Relaxed surfaces of TiNiSi (Pnma)

Miller indices refer to the conventional cell with roughly a = 6.1 Å, b = 3.7 Å, c = 7.0 Å. A slab's termination, or an adsorbate's site, needn't be the most stable one. Unless it was free, the lattice is the bulk crystal's, which may come from another functional.

A (210) slab (16 Ni, 16 Si and 16 Ti atoms), relaxed in RPBE:
48
Lattice="7.0819 0 0 0 9.642 0 0 0 23.1612" pbc="T T F"
Si 6.198 2.333 7.308
Si 4.425 7.154 7.308
Ti 4.871 4.637 7.654
Ti 5.752 9.458 7.654
Ni 4.019 1.855 8.038
Ni 6.604 6.676 8.038
Ni 0.385 4.094 8.195
Ni 3.156 8.915 8.195
Ti 1.28 1.408 8.512
Si 2.653 3.654 8.515
Ti 2.261 6.229 8.512
Si 0.888 8.475 8.515
Si 4.389 0.366 9.784
Si 6.234 5.187 9.784
Ti 5.774 2.62 9.934
Ti 4.848 7.441 9.934
Ni 3.961 4.65 10.279
Ni 6.662 9.471 10.279
Ni 3.079 2.153 10.485
Ni 0.462 6.974 10.485
Ti 1.318 4.189 10.847
Ti 2.223 9.01 10.847
Si 0.832 1.628 11.058
Si 2.709 6.449 11.058
Si 4.373 3.193 12.103
Si 6.25 8.014 12.103
Ti 4.859 0.632 12.315
Ti 5.764 5.453 12.315
Ni 6.62 2.668 12.676
Ni 4.003 7.489 12.676
Ni 0.42 0.171 12.882
Ni 3.121 4.992 12.882
Ti 2.234 2.201 13.227
Ti 1.307 7.022 13.227
Si 0.848 4.455 13.377
Si 2.693 9.276 13.377
Si 6.193 1.167 14.647
Ti 4.821 3.413 14.649
Si 4.429 5.988 14.647
Ti 5.802 8.234 14.649
Ni 3.926 0.727 14.966
Ni 6.696 5.548 14.966
Ni 0.478 2.966 15.123
Ni 3.063 7.787 15.123
Ti 1.33 0.184 15.507
Ti 2.211 5.005 15.507
Si 2.657 2.488 15.853
Si 0.884 7.309 15.853

A (210) slab with H added as an adsorbate (1 H, 16 Ni, 16 Si and 16 Ti atoms), relaxed in RPBE with the first 24 atoms held:
49
Lattice="7.0819 0 0 0 9.642 0 0 0 23.1612" pbc="T T F"
Si 6.198 2.333 6.058
Si 4.425 7.154 6.058
Ti 4.871 4.637 6.404
Ti 5.752 9.458 6.404
Ni 4.019 1.855 6.788
Ni 6.604 6.676 6.788
Ni 0.385 4.094 6.945
Ni 3.156 8.915 6.945
Ti 1.28 1.408 7.262
Si 2.653 3.654 7.265
Ti 2.261 6.229 7.262
Si 0.888 8.475 7.265
Si 4.389 0.366 8.534
Si 6.234 5.187 8.534
Ti 5.774 2.62 8.684
Ti 4.848 7.441 8.684
Ni 3.961 4.65 9.029
Ni 6.662 9.471 9.029
Ni 3.079 2.153 9.235
Ni 0.462 6.974 9.235
Ti 1.318 4.189 9.597
Ti 2.223 9.01 9.597
Si 0.832 1.628 9.808
Si 2.709 6.449 9.808
Si 6.245 8.012 10.849
Si 4.374 3.192 10.864
Ti 4.855 0.634 11.064
Ti 5.771 5.455 11.064
Ni 6.628 2.679 11.431
Ni 4.001 7.49 11.426
Ni 0.415 0.166 11.615
Ni 3.127 4.992 11.632
Ti 2.223 2.196 11.979
Ti 1.291 7.008 11.98
Si 0.859 4.457 12.134
Si 2.686 9.273 12.123
Si 6.208 1.176 13.377
Ti 4.835 3.434 13.433
Si 4.437 6.004 13.387
Ti 5.803 8.239 13.386
Ni 3.93 0.75 13.698
Ni 6.699 5.514 13.795
Ni 0.449 3.002 13.933
Ni 3.059 7.796 13.87
Ti 1.341 0.192 14.257
Ti 2.224 5.028 14.261
Si 2.654 2.505 14.59
H 6.406 4.063 14.637
Si 0.882 7.326 14.599
